Relaxed surfaces of TeSe7Zn8 (P-4m2)

Miller indices refer to the conventional cell with roughly a = 8.1 Å, c = 5.7 Å. A slab's termination, or an adsorbate's site, needn't be the most stable one. Unless it was free, the lattice is the bulk crystal's, which may come from another functional.

A (100) slab (14 Se, 2 Te and 16 Zn atoms), relaxed in r2SCAN with the first 16 atoms held:
32
Lattice="5.7181 0 0 0 8.095 0 0 0 28.4106" pbc="T T F"
Zn 1.507 0 11.073
Se 2.859 2.057 11.128
Zn 1.405 4.048 11.146
Se 2.859 6.038 11.128
Te 0 0 13.186
Zn 4.211 2.112 13.186
Se 0 4.048 13.186
Zn 4.211 5.983 13.186
Se 2.859 2.057 15.243
Zn 1.405 4.048 15.225
Se 2.859 6.038 15.243
Zn 1.507 0 15.298
Se 0 0 17.233
Zn 4.313 2.039 17.233
Se 0 4.048 17.233
Zn 4.313 6.056 17.233
Se 2.955 2.026 7.02
Se 2.955 6.069 7.02
Zn 1.839 0 7.618
Zn 1.845 4.048 7.645
Se 5.697 0 9.132
Zn 4.273 2.029 9.071
Zn 4.273 6.066 9.071
Se 5.694 4.048 9.152
Se 2.82 2.027 19.187
Se 2.82 6.068 19.187
Zn 1.388 0 19.313
Zn 1.393 4.048 19.287
Zn 4.621 2.076 20.759
Zn 4.621 6.019 20.759
Se 0.089 4.048 21.339
Te 0.118 0 21.619

A (112) slab (28 Se, 4 Te and 32 Zn atoms), relaxed in r2SCAN:
64
Lattice="11.4481 0 0 0 12.7967 0 0 0 24.5332" pbc="T T F"
Se 0 6.311 6.839
Se 2.961 12.686 6.988
Te 5.585 10.405 7.99
Zn 0.847 8.045 8.072
Zn 3.85 1.628 8.197
Se 8.4 3.898 8.216
Se 2.835 3.79 8.312
Se 11.36 10.218 8.347
Zn 10.074 5.719 8.603
Zn 7.335 8.851 8.725
Zn 1.646 11.853 8.717
Zn 10.105 2.533 8.784
Zn 3.903 5.503 9.506
Zn 6.847 12.032 9.539
Se 2.883 7.701 9.619
Se 5.774 1.359 9.728
Se 0.172 1.137 9.754
Se 8.819 7.576 9.885
Zn 1.594 3.136 10.298
Zn 7.25 3.28 10.298
Zn 4.305 9.628 10.256
Zn 10.243 9.626 10.371
Te 0.003 5.13 10.893
Se 2.871 11.523 10.902
Se 5.782 5.144 10.991
Se 8.68 11.5 11.018
Zn 4.295 0.632 11.587
Zn 10.106 0.68 11.64
Zn 1.545 7.129 11.602
Zn 7.241 7.024 11.717
Se 8.634 2.566 12.229
Se 5.79 8.944 12.154
Se 2.91 2.534 12.305
Se 0.066 8.952 12.379
Zn 1.517 10.872 12.816
Zn 4.382 4.419 12.893
Zn 10.019 4.468 12.946
Zn 7.269 10.767 12.932
Se 2.956 6.396 13.516
Se 0.058 12.752 13.542
Se 8.595 6.373 13.631
Te 5.727 12.766 13.64
Zn 1.526 1.819 14.235
Zn 7.318 1.963 14.235
Zn 4.519 8.27 14.162
Zn 10.029 8.268 14.277
Se 3.095 10.32 14.648
Se 0.05 3.741 14.805
Se 5.896 3.962 14.779
Se 8.607 10.195 14.914
Zn 1.123 5.865 14.994
Zn 9.627 12.393 15.028
Zn 4.381 2.567 15.749
Zn 7.37 6.043 15.816
Zn 1.611 9.045 15.809
Zn 4.35 12.177 15.93
Se 8.559 1.309 16.221
Se 5.636 7.678 16.186
Se 2.676 1.201 16.317
Zn 9.574 3.472 16.337
Te 11.309 7.491 16.543
Zn 6.571 9.851 16.461
Se 8.685 5.21 17.545
Se 5.724 11.585 17.694

A (100) slab (14 Se, 2 Te and 16 Zn atoms), relaxed in r2SCAN with the first 16 atoms held:
32
Lattice="5.7181 0 0 0 8.095 0 0 0 28.5149" pbc="T T F"
Te 0 0 11.178
Zn 4.211 2.112 11.178
Se 0 4.048 11.178
Zn 4.211 5.983 11.178
Se 2.859 2.057 13.235
Zn 1.405 4.048 13.217
Se 2.859 6.038 13.235
Zn 1.507 0 13.29
Se 0 0 15.225
Zn 4.313 2.039 15.225
Se 0 4.048 15.225
Zn 4.313 6.056 15.225
Zn 1.507 0 17.16
Se 2.859 2.057 17.215
Zn 1.405 4.048 17.233
Se 2.859 6.038 17.215
Se 0.064 0 6.967
Se 0.082 4.048 7.004
Zn 4.694 2.027 7.636
Zn 4.694 6.068 7.636
Zn 1.45 0 8.974
Se 2.824 2.051 9.144
Zn 1.362 4.048 9.067
Se 2.824 6.044 9.144
Se 5.676 4.048 19.221
Te 5.703 0 19.29
Zn 4.168 2.104 19.335
Zn 4.168 5.991 19.335
Zn 1.75 4.048 20.811
Zn 1.954 0 20.928
Se 2.965 2.094 21.455
Se 2.965 6.001 21.455

A (110) slab (14 Se, 2 Te and 16 Zn atoms), relaxed in r2SCAN with the first 12 atoms held:
32
Lattice="5.7181 0 0 0 11.4481 0 0 0 25.7818" pbc="T T F"
Te 0 0 11.434
Se 2.859 2.909 11.434
Se 0 5.724 11.434
Se 2.859 8.539 11.434
Zn 1.507 1.494 12.928
Zn 4.313 4.304 12.854
Zn 1.405 7.144 12.854
Zn 4.211 9.954 12.928
Se 2.859 5.724 14.249
Se 2.859 0 14.343
Se 0 2.862 14.296
Se 0 8.586 14.296
Zn 1.378 1.425 8.372
Zn 1.421 7.102 8.365
Se 5.565 3.07 8.496
Se 5.571 8.697 8.508
Se 3.008 11.323 8.452
Se 3.028 5.549 8.55
Zn 4.22 1.519 9.911
Zn 1.513 9.949 9.909
Zn 1.419 4.302 10.002
Zn 4.298 7.14 10.001
Zn 4.325 1.418 15.733
Zn 1.462 4.271 15.707
Zn 4.252 7.169 15.706
Zn 1.394 10.04 15.733
Se 2.671 2.621 17.14
Se 0.158 0.159 17.214
Se 2.683 8.465 17.156
Zn 4.272 10.042 17.307
Zn 4.232 4.203 17.45
Te 0.209 5.933 17.403
